Relaxed surfaces of SrNiAl2 (Cmcm)

Miller indices refer to the conventional cell with roughly a = 4.1 Å, b = 11.3 Å, c = 7.2 Å. A slab's termination, or an adsorbate's site, needn't be the most stable one. Unless it was free, the lattice is the bulk crystal's, which may come from another functional.

A (010) slab (8 Al, 4 Ni and 4 Sr atoms), relaxed in RPBE:
16
Lattice="4.1475 0 0 0 7.281 0 0 0 25.9245" pbc="T T F"
Sr 0 5.461 7.894
Al 2.074 0.497 9.395
Al 2.074 3.143 9.395
Ni 0 1.82 9.807
Ni 2.074 5.461 10.238
Al 0 4.087 10.907
Al 0 6.834 10.907
Sr 2.074 1.82 12.507
Sr 2.074 5.461 13.418
Al 0 0.447 15.018
Al 0 3.194 15.018
Ni 2.074 1.82 15.687
Ni 0 5.461 16.118
Al 2.074 4.138 16.53
Al 2.074 6.784 16.53
Sr 0 1.82 18.031

A (010) slab with CO added as an adsorbate (16 Al, 1 C, 8 Ni, 1 O and 8 Sr atoms), relaxed in RPBE with the first 18 atoms held:
34
Lattice="-8.2949 0 0 -4.1475 -7.281 0 0 0 25.9245" pbc="T T F"
Sr -8.295 -1.82 6.644
Sr -4.147 -1.82 6.644
Al -10.369 -6.784 8.145
Al -6.221 -6.784 8.145
Al -10.369 -4.138 8.145
Al -6.221 -4.138 8.145
Ni -8.295 -5.461 8.557
Ni -4.147 -5.461 8.557
Ni -6.221 -1.82 8.988
Ni -2.074 -1.82 8.988
Al -8.295 -3.194 9.657
Al -4.147 -3.194 9.657
Al -8.295 -0.447 9.657
Al -4.147 -0.447 9.657
Sr -10.369 -5.461 11.257
Sr -6.221 -5.461 11.257
Sr -6.221 -1.82 12.168
Sr -2.074 -1.82 12.168
Al -8.295 -6.838 13.731
Al -4.148 -6.82 13.69
Al -8.295 -4.09 13.728
Al -4.148 -4.05 13.762
Ni -10.369 -5.459 14.413
Ni -6.222 -5.459 14.413
Ni -8.295 -1.819 14.852
Al -6.298 -0.476 15.216
Al -1.997 -0.476 15.216
Al -6.294 -3.168 15.281
Al -2.001 -3.168 15.281
Ni -4.148 -1.803 15.302
Sr -8.295 -5.585 16.795
Sr -4.148 -5.379 16.751
C -4.147 -1.331 16.982
O -4.147 -0.873 18.095

A (010) slab (16 Al, 8 Ni and 8 Sr atoms), relaxed in RPBE with the first 18 atoms held:
32
Lattice="-8.2949 0 0 -4.1475 -7.281 0 0 0 25.9245" pbc="T T F"
Sr -8.295 -1.82 6.644
Sr -4.147 -1.82 6.644
Al -10.369 -6.784 8.145
Al -6.221 -6.784 8.145
Al -10.369 -4.138 8.145
Al -6.221 -4.138 8.145
Ni -8.295 -5.461 8.557
Ni -4.147 -5.461 8.557
Ni -6.221 -1.82 8.988
Ni -2.074 -1.82 8.988
Al -8.295 -3.194 9.657
Al -4.147 -3.194 9.657
Al -8.295 -0.447 9.657
Al -4.147 -0.447 9.657
Sr -10.369 -5.461 11.257
Sr -6.221 -5.461 11.257
Sr -6.221 -1.82 12.168
Sr -2.074 -1.82 12.168
Al -8.295 -6.84 13.758
Al -4.148 -6.839 13.761
Al -8.295 -4.084 13.76
Al -4.148 -4.083 13.758
Ni -10.369 -5.462 14.43
Ni -6.222 -5.462 14.43
Ni -8.295 -1.821 14.874
Ni -4.148 -1.821 14.874
Al -6.22 -3.147 15.288
Al -2.075 -3.147 15.288
Al -6.22 -0.495 15.289
Al -2.075 -0.495 15.289
Sr -8.295 -5.461 16.783
Sr -4.148 -5.462 16.784
